Relaxed surfaces of Y5W2O12 (C2/m)

Miller indices refer to the conventional cell with roughly a = 12.4 Å, b = 5.8 Å, c = 7.6 Å, beta = 108.0°. A slab's termination, or an adsorbate's site, needn't be the most stable one. Unless it was free, the lattice is the bulk crystal's, which may come from another functional.

A (11-2) slab (48 O, 8 W and 20 Y atoms, net moment 4 μB), relaxed in r2SCAN+U with the first 34 atoms held:
76
Lattice="6.7837 0 0 -0.1438 11.8046 0 0 0 27.3251" pbc="T T F"
O 4.397 0.315 11.294
O 1.004 6.3 11.282
O 4.145 8.11 11.314
W 5.955 1.446 11.407
O 0.083 11.442 11.652
Y 1.772 4.267 11.962
Y 5.644 6.494 12.008
Y 1.967 8.245 12.091
Y 2.306 0.419 12.22
Y 5.073 9.996 12.175
O 3.851 5.048 12.53
W 4.907 3.24 12.775
O 3.162 2.429 12.905
O 6.465 4.37 12.888
O 6.572 8.38 12.868
O 2.93 10.191 12.9
O 5.876 1.613 13.389
O 2.578 7.195 13.936
O 1.988 4.438 14.437
O 5.291 6.38 14.42
O 5.379 10.422 14.425
O 1.881 0.428 14.457
W 3.546 5.569 14.55
O 4.603 3.76 14.795
Y 6.147 8.389 15.105
Y 6.486 0.563 15.234
Y 3.236 10.617 15.151
Y 2.809 2.314 15.318
Y 6.681 4.542 15.363
O 1.442 9.171 15.673
W 2.499 7.362 15.918
O 4.308 0.698 16.011
O 0.666 2.509 16.043
O 4.057 8.493 16.032
O 0.525 10.702 7.686
O 0.014 7.953 8.014
O 3.171 9.846 8.066
O 3.498 2.095 8.331
O 6.695 3.973 8.336
W 1.473 9.073 8.326
O 2.524 7.353 8.537
Y 4.115 0.124 8.998
Y 1.38 2.464 9.018
Y 4.547 4.011 8.96
Y 0.805 5.889 9.071
Y 4.541 8.046 9.108
O 6.275 0.883 9.31
W 0.331 10.961 9.603
O 2.36 4.353 9.683
O 5.372 6.097 9.692
O 2.065 0.152 9.805
O 5.433 10.082 9.764
O 1.306 9.279 10.216
O 4.985 3.131 10.805
O 1.063 2.306 11.196
O 0.606 6.502 16.129
O 3.468 5.677 16.52
O 0.22 11.334 17.109
O 6.388 8.657 17.52
O 3.081 2.711 17.634
O 6.093 4.456 17.642
O 2.877 10.531 17.561
W 1.194 9.652 17.722
O 2.179 7.925 18.015
Y 3.912 0.763 18.217
Y 0.864 2.919 18.255
Y 0.289 6.345 18.307
Y 4.338 8.684 18.327
Y 3.907 4.798 18.365
O 5.93 1.455 18.788
O 1.758 4.835 18.989
O 4.956 6.714 18.994
W 0.053 11.54 18.999
O 1.656 0.855 19.311
O 5.138 10.767 19.259
O 1.001 9.91 19.64

A (310) slab (48 O, 8 W and 20 Y atoms, net moment 8 μB), relaxed in r2SCAN+U with the first 36 atoms held:
76
Lattice="7.526 0 0 1.9027 10.3801 0 0 0 29.782" pbc="T T F"
O 7.5 0.169 12.369
O 3.766 0.13 12.467
O 3.76 7.012 12.523
W 3.763 3.695 12.579
O 7.552 6.935 12.595
Y 1.79 8.371 13.003
Y 5.807 8.312 13.089
O 2.209 4.716 13.289
O 5.317 4.727 13.272
Y 7.526 4.722 13.28
Y 1.719 1.131 13.471
Y 5.736 1.073 13.557
O 3.766 2.432 14.037
O 7.5 2.509 13.965
W 3.763 5.749 13.981
O 3.76 9.313 14.094
O 7.552 9.274 14.192
O 2.407 7.085 14.887
O 5.119 7.08 14.895
O 7.5 4.891 15.59
O 1.858 1.353 15.745
O 3.766 4.852 15.688
O 5.649 1.276 15.817
W 3.763 8.416 15.801
Y 7.413 2.712 16.225
Y 3.904 2.654 16.311
O 2.209 9.438 16.51
O 5.317 9.449 16.493
Y 7.526 9.443 16.502
Y 1.719 5.853 16.693
Y 5.736 5.794 16.779
W 1.86 0.09 17.203
O 7.5 7.23 17.187
O 1.858 3.655 17.315
O 3.766 7.153 17.259
O 5.649 3.616 17.413
O 4.195 7.9 8.408
O 7.113 7.882 8.424
W 5.661 8.715 9.048
O 3.745 2.246 9.359
O 1.83 5.649 9.405
O 7.579 2.113 9.465
Y 1.769 3.562 9.903
O 4.277 10.162 9.948
O 7.003 10.181 9.929
Y 5.803 3.348 9.998
Y 0.013 0.022 10.193
Y 3.518 6.722 10.257
Y 7.735 6.722 10.353
W 3.73 0.978 10.716
O 4.069 4.635 10.652
O 5.658 7.849 10.737
O 1.856 8.188 10.749
O 7.395 4.535 10.927
O 2.371 2.317 11.648
O 5.15 2.241 11.671
O 0.473 1.544 18.111
O 3.253 1.468 18.134
O 7.657 9.63 18.855
O 5.67 5.977 19.033
O 1.868 6.316 19.045
W 1.893 2.807 19.066
O 3.457 9.53 19.13
Y 7.317 7.443 19.429
Y 4.007 7.443 19.525
Y 5.61 3.763 19.589
Y 7.347 0.436 19.784
O 3.249 4.003 19.835
Y 3.854 0.223 19.879
O 8.049 3.985 19.853
O 5.571 1.672 20.317
O 1.878 1.539 20.423
O 5.696 8.516 20.377
W 1.865 5.45 20.734
O 3.331 6.265 21.374
O 7.939 6.283 21.358

A (311) slab (48 O, 8 W and 20 Y atoms, net moment 2 μB), relaxed in r2SCAN+U with the first 32 atoms held:
76
Lattice="9.4507 0 0 -3.6709 9.894 0 0 0 25.4315" pbc="T T F"
W 5.488 5.186 10.61
O -1.065 8.234 10.596
O 2.351 2.394 10.81
O 7.129 2.315 10.88
O 3.432 5.565 10.881
Y 0.09 2.163 11.227
Y -0.214 6.223 11.37
Y 3.154 0.389 11.513
O 0.893 0.158 11.93
O 5.566 0.237 11.86
O 5.592 6.882 11.859
O 0.638 4.212 12.144
W 3.535 7.26 12.13
O 1.546 7.294 12.168
O 5.357 4.197 12.26
Y 2.884 3.936 12.398
Y 6.353 2.287 13.033
O 3.881 2.026 13.172
O 8.599 2.011 13.288
O 4.021 8.823 13.263
W 2.031 8.857 13.301
O -1.106 6.065 13.502
O 3.672 5.986 13.572
O -0.025 9.236 13.573
Y 6.083 5.834 13.919
Y 0 0 14.062
Y -0.303 4.06 14.204
O 5.805 0.658 14.551
O 6.886 3.829 14.621
O 2.108 3.908 14.551
W 3.749 1.037 14.822
O -2.819 7.883 14.835
O 1.285 2.298 7.375
O 7.633 4.567 7.826
Y 0.452 4.538 7.875
O 2.587 4.678 8.075
W 0.123 1.114 8.214
O 7.357 1.778 8.187
O -2.452 9.494 8.241
O 2.011 8.544 8.314
Y -0.123 8.504 8.635
Y 3.186 2.672 8.826
Y 2.979 6.661 8.92
O 0.55 6.341 9.126
W 7.182 3.468 9.197
O 5.29 6.515 9.233
O -0.239 3.074 9.254
O 5.168 3.561 9.318
O 4.042 0.615 9.393
Y 6.409 0.314 9.669
O 8.74 0.398 9.769
Y 6.122 8.465 10.331
O 7.448 5.044 10.548
O 3.647 8.261 10.509
O 1.789 1.179 14.884
O 1.919 7.857 14.922
Y -0.555 7.652 15.1
O 0.498 5.825 15.663
Y 2.829 5.909 15.762
O 5.195 5.608 16.039
O 4.069 2.662 16.113
W 2.055 2.755 16.235
O 0.026 3.149 16.177
O 0.277 9.602 16.198
O 5.016 9.776 16.305
Y 2.587 9.456 16.512
Y 6.051 3.551 16.605
Y 5.689 7.613 16.797
O 3.555 7.573 17.118
O 1.88 4.445 17.245
W -0.337 5.109 17.217
O -1.433 6.623 17.191
O 6.65 1.545 17.356
O 1.605 1.656 17.605
Y 8.785 1.685 17.557
O 7.952 3.926 18.056

A (11-1) slab (36 O, 6 W and 15 Y atoms, net moment 5 μB), relaxed in r2SCAN+U with the first 19 atoms held:
57
Lattice="6.7837 0 0 2.2645 8.3001 0 0 0 27.4923" pbc="T T F"
Y 6.445 7.292 12.12
O 3.412 1.131 12.261
O 7.835 5.234 12.297
O 3.765 4.296 12.436
W 2.796 6.034 12.483
O 8.523 7.8 12.942
Y 1.269 1.036 13.006
O 6.554 2.795 12.976
O 4.354 7.037 13.017
Y 4.375 2.625 13.746
O 2.197 2.456 14.516
Y 7.482 4.214 14.486
O 6.661 6.513 14.475
O 2.492 5.751 14.551
W 8.219 7.517 15.009
O 4.986 0.955 15.056
O 0.916 0.017 15.196
O 5.339 4.12 15.232
Y 4.57 6.259 15.372
O 3.719 3.526 6.622
W 5.035 3.349 7.849
Y 2.067 4.775 7.757
O 5.586 1.652 7.893
O 8.154 6.751 7.941
O 6.65 4.398 8.058
O 4.167 5.246 8.451
O 2.253 0.093 8.681
Y 6.01 6.747 8.665
Y 0.047 0.056 9.173
O 2.222 3.841 9.8
O 4.92 3.204 9.934
Y 3.13 1.547 10.07
O 6.948 8.158 10.12
W 3.856 4.933 10.469
O 2.871 6.655 10.599
O 5.713 5.691 10.67
O 0.959 1.522 10.766
Y 6.971 3.631 10.908
Y 1.78 1.62 16.584
O 7.792 3.729 16.727
O 5.302 7.859 16.823
O 8.144 6.896 16.893
W 4.895 0.318 17.023
Y 5.621 3.703 17.422
O 4.068 5.393 17.372
O 3.83 2.046 17.558
O 6.528 1.41 17.693
Y 1.92 5.195 18.32
O 6.497 5.158 18.812
Y 5.005 6.804 18.827
O 4.583 0.005 19.042
O 2.1 0.853 19.434
W 3.715 1.902 19.643
O 3.164 3.598 19.599
O 2.862 6.799 19.551
Y 6.683 0.476 19.736
O 5.032 1.725 20.871

A (110) slab (48 O, 8 W and 20 Y atoms, net moment 8 μB), relaxed in r2SCAN+U with the first 26 atoms held:
76
Lattice="7.526 0 0 -3.7206 13.0228 0 0 0 25.5812" pbc="T T F"
Y 0.113 5.712 11.226
Y 3.622 5.806 11.18
Y 2.016 12.224 11.226
Y -2.002 12.317 11.18
W 3.763 1.963 11.673
W -1.86 8.475 11.673
O 3.766 0.145 12.315
O -0.026 0.247 12.291
O -1.858 6.656 12.315
O 1.877 6.758 12.291
Y 0 2.509 12.791
O 2.209 2.5 12.795
O 5.317 2.518 12.786
O -0.306 9.03 12.786
Y 1.903 9.02 12.791
O 4.112 9.011 12.795
O 0.026 4.771 13.291
O 3.76 4.874 13.266
O 1.928 11.282 13.291
O -1.863 11.385 13.266
W 3.763 3.055 13.908
W -1.86 9.566 13.908
Y 5.807 5.724 14.401
Y 1.79 5.817 14.355
Y 0.184 12.235 14.401
Y 3.692 12.329 14.355
O 5.21 0.16 7.624
O 2.235 0.121 7.674
Y -0.047 0.294 7.932
O -1.849 8.876 8.103
O 1.931 9.616 8.073
O -0.02 2.336 8.224
O 3.728 2.398 8.208
W -1.793 7.113 8.546
W 3.739 0.577 8.577
Y 5.749 3.219 9.325
Y 1.761 3.276 9.345
Y 0.244 9.747 9.26
Y 3.599 9.704 9.283
O 5.733 5.481 9.524
O 3.782 12.037 9.644
O 0.027 12.01 9.689
O 1.859 5.303 9.91
O 5.094 1.224 10.181
O 2.407 1.261 10.215
O -0.431 7.832 10.322
O 4.245 7.81 10.32
O 3.869 3.619 10.636
O -0.075 3.456 10.722
O -1.881 10.11 10.677
O 1.93 10.04 10.767
O -0.027 1.489 14.815
O 3.784 1.42 14.904
O -1.966 7.911 14.945
O 1.978 8.074 14.859
O 2.333 3.698 15.26
O 5.184 3.72 15.262
O -0.504 10.269 15.367
O 4.335 10.305 15.401
O 0.044 6.226 15.671
O -1.845 12.543 15.892
O 1.926 12.515 15.937
O 3.696 6.048 16.057
Y 0.142 8.253 16.236
Y 1.658 1.782 16.321
Y 5.829 1.825 16.299
Y 3.679 8.31 16.256
W 3.696 4.417 17.036
W -1.837 10.952 17.004
O -1.826 9.131 17.373
O 1.923 9.194 17.357
O -0.028 1.913 17.508
O 3.752 2.653 17.478
Y 1.95 11.236 17.649
O -0.333 11.408 17.907
O 4.218 11.369 17.957

A (31-1) slab (48 O, 8 W and 20 Y atoms, net moment 2 μB), relaxed in r2SCAN+U with the first 32 atoms held:
76
Lattice="8.6035 0 0 3.0201 8.9551 0 0 0 27.4382" pbc="T T F"
Y 8.476 3.087 11.225
W 6.966 7.932 11.163
Y 3.585 8.444 11.351
O 4.299 1.028 11.501
O 1.642 1.671 11.549
O 3.224 6.18 11.636
Y 4.919 4.666 12.086
O 6.614 3.152 12.535
O 8.197 7.661 12.623
O 5.54 8.304 12.671
Y 6.253 0.888 12.821
Y 9.966 6.245 12.946
W 2.873 1.4 13.008
O 3.468 3.299 13.037
O 9.272 3.87 13.223
O 10.887 8.305 13.255
O 4.251 0.796 14.215
O 5.656 5.316 14.184
O 1.451 1.367 14.401
W 2.046 3.266 14.43
Y 6.577 7.376 14.492
Y 7.27 3.778 14.617
O 2.4 5.317 14.767
O 8.346 5.96 14.816
O 6.908 1.514 14.903
Y 0 0 15.353
O 4.715 7.441 15.802
O 3.277 2.995 15.889
O 9.224 3.638 15.938
Y 4.354 5.177 16.088
Y 5.047 1.579 16.213
W 9.577 5.689 16.275
O 7.48 2.308 7.424
O 1.515 1.544 7.887
O 3.982 5.641 7.877
W 9.011 3.008 8.124
Y 4.685 7.644 8.08
O 9.164 5.295 8.242
Y 5.454 4 8.331
O 6.505 6.303 8.284
O 4.964 1.843 8.493
Y 6.737 0.619 8.949
O 2.859 7.892 9.207
O 7.416 3.967 9.432
Y 2.508 5.505 9.54
W 7.845 5.955 9.527
O 1.579 3.441 9.612
Y 3.144 1.89 9.672
O 8.387 7.936 9.676
O 5.566 8.532 9.902
O 4.196 3.958 10.076
O 7.518 1.023 10.93
O 9.084 5.52 10.949
O 6.392 6.068 11.039
O 10.15 7.553 16.399
O 6.005 3.643 16.508
O 7.458 8.101 16.489
O 0.723 0.708 17.363
O 2.373 5.089 17.536
O 3.34 1.225 17.826
Y 1.775 2.776 17.766
O 8.156 5.685 17.762
W 8.698 7.666 17.911
Y 5.431 8.116 17.898
O 6.107 0.699 18.006
O 5.08 5.729 18.231
Y 6.785 4.047 18.489
O 8.559 2.823 18.946
Y 8.069 0.666 19.107
O 10.038 7.318 19.154
O 7.379 8.326 19.196
W 4.511 1.658 19.314
Y 3.254 5.977 19.359
O 3.404 3.122 19.551
O 3.957 7.98 19.561
O 6.043 2.358 20.014

A (401) slab (60 O, 10 W and 25 Y atoms, net moment 3 μB), relaxed in r2SCAN+U with the first 35 atoms held:
95
Lattice="5.7162 0 0 -2.8581 17.9357 0 0 0 27.5748" pbc="T T F"
O -1.393 15.001 11.917
O 1.393 15.001 11.917
O 1.416 3.091 12.082
O 4.3 3.091 12.082
O 0 8.544 12.113
O 2.858 8.737 12.063
Y 0 1.27 12.211
W 1.615 7.264 12.56
W 4.102 7.264 12.56
Y 0 13.259 12.909
O 0 5.984 13.007
O -1.416 11.437 13.038
O 1.416 11.437 13.038
O 2.858 5.792 13.057
O -1.465 17.463 13.203
O 1.465 17.463 13.203
Y 2.858 15.442 13.62
Y 2.858 3.707 13.787
Y 0 9.908 13.955
O 1.393 7.886 14.372
O 4.323 7.886 14.372
O 2.858 1.622 14.518
O -1.442 13.913 14.537
O 1.442 13.913 14.537
O 0 1.43 14.568
Y 2.858 12.091 14.666
W 1.615 0.15 15.015
W 4.102 0.15 15.015
Y 0 6.145 15.364
O 1.416 4.323 15.493
O 4.3 4.323 15.493
O 0 16.613 15.512
O 2.858 16.805 15.462
O -1.465 10.349 15.658
O 1.465 10.349 15.658
Y 2.843 9.278 8.117
O 1.298 1.83 8.296
O 4.429 1.817 8.278
O 1.517 7.667 8.339
O 4.181 7.672 8.304
W -0.003 3.138 8.444
O -1.415 13.471 8.491
O 1.408 13.469 8.492
Y -0.005 11.762 8.924
Y -0.001 0.131 9.094
Y 2.863 6.087 9.111
O 1.343 4.227 9.315
O 4.347 4.204 9.308
O 2.855 15.819 9.452
O -1.447 10.227 9.563
O 1.429 10.232 9.57
Y -0.019 8.276 9.732
O -0.004 15.626 9.696
W -1.576 14.38 10.021
W 1.57 14.38 10.02
Y 2.854 2.351 10.235
O 1.443 0.534 10.648
O 4.268 0.537 10.649
O -0.003 13.089 10.646
O 1.4 6.585 10.807
O 4.308 6.562 10.76
O 2.855 13.033 10.771
Y -0.013 4.602 11.226
Y 2.854 10.873 11.363
Y -0.007 16.916 11.589
Y 2.865 8.434 15.986
Y 0.005 14.477 16.211
Y 0.013 2.812 16.349
O 4.316 0.829 16.768
O 1.408 0.852 16.815
O 0.003 12.317 16.804
O 1.448 6.877 16.926
O 4.273 6.88 16.926
O 2.861 12.261 16.929
Y 2.863 5.063 17.34
W -1.282 10.97 17.554
W 1.288 10.97 17.555
Y 2.878 17.074 17.842
O 2.862 9.723 17.879
O -1.411 15.123 18.012
O 1.429 15.118 18.005
O 0.003 9.531 18.123
O 1.369 3.21 18.267
O 4.374 3.187 18.26
Y 2.853 1.327 18.464
Y 0.001 7.283 18.481
Y 2.863 13.588 18.651
W 0.003 4.276 19.131
O -1.443 11.879 19.084
O 1.45 11.881 19.083
O 1.341 17.683 19.236
O 1.287 5.598 19.297
O 4.418 5.584 19.279
O -1.323 17.678 19.271
Y 0.015 16.072 19.457

A (221) slab (60 O, 10 W and 25 Y atoms, net moment 7 μB), relaxed in r2SCAN+U with the first 37 atoms held:
95
Lattice="6.7837 0 0 -1.8134 15.9984 0 0 0 27.7363" pbc="T T F"
W 6.252 3.924 11.7
O 3.71 7.272 11.806
O 2.792 15.26 11.827
Y 1.567 6.596 12.133
O 6.173 2.009 12.235
O 5.198 10.187 12.288
Y 2.367 13.065 12.255
O 1.213 4.204 12.472
O 0.276 12.174 12.531
O 3.459 2.637 12.945
O 2.583 10.666 12.887
O 4.446 12.653 13.129
O 5.283 4.832 13.182
Y 0.493 9.775 13.162
Y 3.106 0.246 13.285
O 0.068 7.579 13.59
O -0.85 15.568 13.612
W 5.204 2.917 13.718
Y 4.673 6.842 13.868
W 4.141 10.766 14.019
O 2.494 6.104 14.146
O 1.599 14.113 14.125
Y -0.544 13.437 14.452
O 4.9 1.03 14.607
Y 2.069 3.908 14.574
O 4.062 8.851 14.554
O -0.021 3.017 14.85
O -0.898 11.046 14.791
O 2.286 1.509 15.206
O 1.349 9.479 15.264
O 4.148 3.496 15.448
Y 0.195 0.618 15.481
O 3.173 11.674 15.501
Y 0.995 7.087 15.604
O 5.636 6.411 15.931
O 4.74 14.421 15.909
W 3.093 9.759 16.037
O 0.924 12.743 7.467
O 4.857 13.015 8.027
O 0.921 7.191 8.261
O 5.659 4.994 8.374
Y 2.82 12.135 8.654
W -0.283 13.003 8.769
Y 5.382 2.72 8.868
W 0.634 5.584 9.039
O 2.276 10.137 9.027
O 3.403 1.948 9.055
Y 0.323 9.079 9.352
O 5.774 0.638 9.598
O 5 8.387 9.587
O -0.344 11.365 9.78
O 1.535 13.558 9.826
Y 4.443 6.241 9.939
Y 1.921 15.887 9.89
O 0.445 3.4 9.974
O 2.341 5.424 10.094
O 4.605 3.856 10.635
O -1.099 13.875 10.573
O 3.726 11.829 10.657
Y 2.517 3.013 10.786
O -0.289 5.813 10.87
Y 3.464 9.404 10.852
O 2.178 0.724 11.261
O 1.261 8.71 11.261
W -1.296 12.119 11.431
Y -1.782 15.961 11.438
W 3.858 1.564 16.305
Y 2.53 13.72 16.298
O 1.301 4.973 16.475
O 0.384 12.959 16.476
Y 5.881 4.279 16.884
O 2.851 7.87 16.866
Y 0.045 10.67 16.95
O 5.619 1.854 17.079
O 4.74 9.827 17.101
O 1.847 15.806 17.163
O 0.221 8.259 17.642
Y 4.903 7.442 17.797
O 2.117 10.283 17.763
Y -1.172 13.794 17.847
O 1.027 0.125 17.91
O 2.906 2.318 17.956
O 4.345 5.296 18.149
O 3.571 13.045 18.138
Y 2.239 4.604 18.384
O 0.286 3.546 18.71
W 1.927 8.099 18.698
O -0.841 11.735 18.681
Y 3.964 10.963 18.868
W 2.844 0.68 18.967
Y 6.526 1.548 19.082
O 3.687 8.689 19.362
O 1.641 6.492 19.475
O 4.488 0.668 19.709
O 1.638 0.94 20.269

A (001) slab (24 O, 4 W and 10 Y atoms, net moment 2 μB), relaxed in r2SCAN+U with the first 16 atoms held:
38
Lattice="5.7162 0 0 -2.8581 6.1522 0 0 0 28.5054" pbc="T T F"
Y 2.858 2.727 11.708
O -1.416 4.42 12.167
O 1.416 4.42 12.167
Y 0 0 12.703
O 1.442 1.732 13.239
O 4.274 1.732 13.239
Y 0 3.425 13.698
O 2.858 5.479 14.807
Y 2.858 1.543 15.013
O 0 5.403 14.991
O -1.393 3.167 15.687
O 1.393 3.167 15.687
W -1.615 4.988 16.282
W 1.615 4.988 16.282
O 1.465 0.657 16.877
O 4.251 0.657 16.877
O 0 1.719 7.653
O 2.858 1.698 7.865
Y 2.858 3.852 8.273
O -1.417 5.461 8.639
O 1.417 5.461 8.639
W 1.257 1.126 9.039
W 4.459 1.126 9.039
O 1.463 2.975 9.771
O 4.253 2.975 9.771
O 2.858 0.768 10.379
Y 0 4.626 10.41
O 0 0.738 10.56
Y 0 2.286 17.52
O 0 4.567 17.565
O 2.858 4.441 17.737
Y 2.858 0.351 18.928
O 1.41 2.122 19.366
O 4.306 2.122 19.366
Y 2.858 3.893 19.808
O -1.511 5.574 20.243
O 1.511 5.574 20.243
Y 0 1.006 20.676

A (31-2) slab (48 O, 8 W and 20 Y atoms, net moment 4 μB), relaxed in r2SCAN+U with the first 28 atoms held:
76
Lattice="8.6035 0 0 0.1134 10.5524 0 0 0 26.8663" pbc="T T F"
W 7.63 2.966 11.444
O 6.204 1.428 11.657
O 2.948 0.885 11.873
O 7.225 6.233 11.857
Y 3.798 9.248 12.047
O 0.257 1.711 12.237
O 4.535 7.059 12.221
O 1.278 6.516 12.437
W 8.456 4.978 12.65
Y 3.233 5.342 13.056
Y 7.241 0.08 13.195
O 3.888 3.176 13.247
O 7.034 3.697 13.197
O 8.15 8.487 13.208
O 5.493 9.392 13.62
Y 2.027 1.936 13.672
O 1.231 4.082 13.658
O 2.347 8.871 13.67
Y 6.148 7.226 13.81
W 0.925 7.59 14.216
O 8.103 6.052 14.43
O 0.407 0.305 14.629
O 4.846 5.51 14.645
Y 5.583 3.32 14.819
O 6.32 1.131 14.993
O 2.156 6.335 15.009
O 3.064 0.588 15.209
W 1.751 9.602 15.422
O 4.539 9.538 7.591
Y 3.457 1.227 7.835
O 7.246 10.117 8.158
O 2.035 10.492 8.318
Y 2.59 8.378 8.586
W 5.832 8.864 8.742
O 4.432 7.353 9.029
O 5.179 1.442 9.178
O 1.321 6.71 9.173
O 6.985 7.516 9.325
Y 1.98 4.647 9.405
O 2.607 2.424 9.457
O 7.997 1.832 9.722
W 6.615 0.435 9.819
Y 1.29 0.661 10.323
O 5.292 9.606 10.41
Y 5.451 6.031 10.458
O 6.21 3.864 10.577
O 2.058 9.014 10.616
O 3.573 4.76 10.826
Y 0.157 7.765 10.846
O 0.446 4.247 10.863
O 7.963 9.953 10.885
Y 4.277 2.571 11.062
Y 5.104 9.997 15.805
O 1.418 2.615 15.981
Y 0.62 4.804 16.021
O 5.808 7.808 16.04
O 0.332 8.321 16.004
O 7.323 3.555 16.251
O 3.171 8.705 16.289
Y 3.931 6.537 16.408
Y 7.978 1.355 16.544
O 4.089 2.963 16.456
W 2.652 1.581 17.048
O 1.27 0.184 17.145
O 6.775 10.145 17.409
O 2.396 5.053 17.541
Y 7.401 7.921 17.461
O 4.089 0.574 17.688
O 8.06 5.859 17.694
O 4.949 5.215 17.837
W 3.549 3.705 18.124
Y 6.792 4.19 18.281
O 7.346 2.077 18.548
O 2.135 2.452 18.709
Y 5.811 0.788 19.031
O 4.842 3.03 19.275

A (111) slab (36 O, 6 W and 15 Y atoms, net moment 5 μB), relaxed in r2SCAN+U with the first 24 atoms held:
57
Lattice="6.7837 0 0 0.2974 9.446 0 0 0 27.2676" pbc="T T F"
Y 5.515 3.196 11.578
O 3.372 2.46 11.729
O 5.868 5.597 11.836
O 3.622 7.232 11.762
O 5.82 0.924 11.869
Y 3.677 0.188 12.02
O 0.908 7.667 12.605
W 0.829 5.679 12.653
O 0.525 3.631 13.053
O 2.178 0.784 13.675
Y 4.478 6.429 13.727
Y 0 0 13.763
Y 2.603 3.017 13.799
O 4.694 3.948 13.75
O 2.387 5.498 13.775
O 4.903 8.662 13.851
O 6.556 5.815 14.473
O 6.173 1.779 14.921
W 6.252 3.767 14.872
Y 3.404 9.258 15.506
O 1.213 3.849 15.69
O 1.261 8.522 15.657
O 3.459 2.214 15.764
O 3.71 6.986 15.797
O 5.778 5.978 7.865
Y 0.999 6.776 7.916
O 1.271 9.088 7.963
O 1.35 4.572 8.107
Y 6.106 3.88 8.172
O 3.205 1.688 8.307
W 3.055 9.434 8.765
O 2.846 7.136 9.117
O 0.142 2.541 9.722
Y 2.425 3.391 9.743
O 4.572 4.222 9.707
O 4.739 8.985 9.759
Y 6.526 0.308 9.86
Y 4.901 6.536 9.895
O 6.989 7.371 9.879
O 2.117 9.226 10.589
O 1.791 5.161 10.969
W 1.877 7.177 10.955
Y 1.5 6.156 16.131
O 5.368 4.273 16.625
W 5.291 2.295 16.686
O 4.946 0.218 16.923
Y 2.206 2.933 17.503
O 0.096 1.99 17.561
Y 4.606 6.16 17.613
O 6.747 6.918 17.552
O 2.358 0.424 17.739
O 2.682 5.051 17.66
Y 0.584 9.011 17.714
O 4.184 2.263 18.326
W 4.086 0.079 18.702
O 3.833 7.814 18.97
O 5.675 0.087 19.508

A (11-2) slab (36 O, 6 W and 15 Y atoms, net moment 3 μB), relaxed in r2SCAN+U with the first 19 atoms held:
57
Lattice="6.7837 0 0 -0.1438 11.8046 0 0 0 24.1821" pbc="T T F"
O 0.478 10.754 6.436
O -0.015 7.944 6.773
O 3.144 9.842 6.77
O 3.493 2.107 7.026
O 6.7 3.947 7.089
W 1.443 9.079 7.08
O 2.506 7.338 7.342
Y 4.09 0.068 7.696
Y 1.395 2.413 7.739
Y 4.557 3.991 7.671
Y 0.799 5.894 7.824
Y 4.531 8.066 7.857
O 6.215 0.977 8.128
W 0.327 10.952 8.32
O 5.365 6.066 8.448
O 2.342 4.274 8.488
O 5.341 10.083 8.547
O 2.114 0.238 8.596
O 1.32 9.273 8.99
O 4.983 3.129 9.585
O 4.399 0.363 10.017
O 0.888 2.282 10.006
O 1.021 6.289 10.042
W 5.944 1.463 10.129
O 4.156 8.084 10.074
O 0.034 11.481 10.377
Y 1.831 4.28 10.746
Y 5.654 6.477 10.766
Y 1.985 8.236 10.843
Y 5.102 9.995 10.927
Y 2.26 0.401 10.961
O 3.912 5.033 11.326
W 4.909 3.258 11.583
O 6.592 8.405 11.604
O 2.947 10.214 11.615
O 3.123 2.378 11.664
O 6.532 4.363 11.669
O 5.868 1.585 12.106
O 2.646 7.22 12.702
O 2.013 4.463 13.117
O 5.403 6.423 13.143
O 1.715 0.384 13.191
O 5.361 10.425 13.215
W 3.639 5.552 13.408
O 4.662 3.712 13.605
Y 6.201 8.437 13.824
Y 3.144 10.603 13.842
Y 2.681 2.26 13.923
Y 6.306 0.701 13.996
Y 0.016 4.628 13.98
O 1.44 9.165 14.32
O 4.16 0.73 14.579
O 0.589 2.578 14.632
W 2.506 7.436 14.612
O 0.812 6.669 14.921
O 3.961 8.578 14.913
O 3.486 5.78 15.282

A (11-2) slab with H2O added as an adsorbate (2 H, 37 O, 6 W and 15 Y atoms, net moment 3 μB), relaxed in r2SCAN+U with the first 19 atoms held:
60
Lattice="6.7837 0 0 -0.1438 11.8046 0 0 0 24.1821" pbc="T T F"
O 0.478 10.754 6.436
O -0.015 7.944 6.773
O 3.144 9.842 6.77
O 3.493 2.107 7.026
O 6.7 3.947 7.089
W 1.443 9.079 7.08
O 2.506 7.338 7.342
Y 4.09 0.068 7.696
Y 1.395 2.413 7.739
Y 4.557 3.991 7.671
Y 0.799 5.894 7.824
Y 4.531 8.066 7.857
O 6.215 0.977 8.128
W 0.327 10.952 8.32
O 5.365 6.066 8.448
O 2.342 4.274 8.488
O 5.341 10.083 8.547
O 2.114 0.238 8.596
O 1.32 9.273 8.99
O 4.994 3.123 9.583
O 4.355 0.333 10.034
O 0.964 2.316 10.026
O 0.998 6.275 10.049
W 5.961 1.453 10.122
O 4.141 8.084 10.072
O 0.04 11.473 10.377
Y 1.831 4.291 10.724
Y 5.627 6.495 10.75
Y 2.267 0.42 10.938
Y 1.976 8.234 10.856
Y 5.074 10.023 10.907
O 3.907 5.026 11.326
W 4.922 3.248 11.57
O 6.578 8.41 11.584
O 2.923 10.202 11.632
O 3.203 2.41 11.692
O 6.48 4.334 11.675
O 5.893 1.584 12.107
O 2.593 7.21 12.728
O 2.001 4.45 13.108
O 5.382 6.415 13.127
O 1.737 0.409 13.195
O 5.372 10.443 13.205
W 3.621 5.556 13.406
O 4.663 3.716 13.594
Y 6.216 8.437 13.783
Y 3.148 10.599 13.835
Y 6.314 0.699 13.99
Y 2.693 2.258 13.954
Y 0.011 4.624 13.988
O 1.448 9.161 14.37
O 4.17 0.731 14.601
O 0.602 2.584 14.671
W 2.517 7.438 14.675
O 4.015 8.55 14.838
O 0.787 6.624 14.904
O 3.499 5.75 15.297
H 1.373 7.292 17.03
O 2.298 7.571 16.969
H 2.804 6.768 17.167
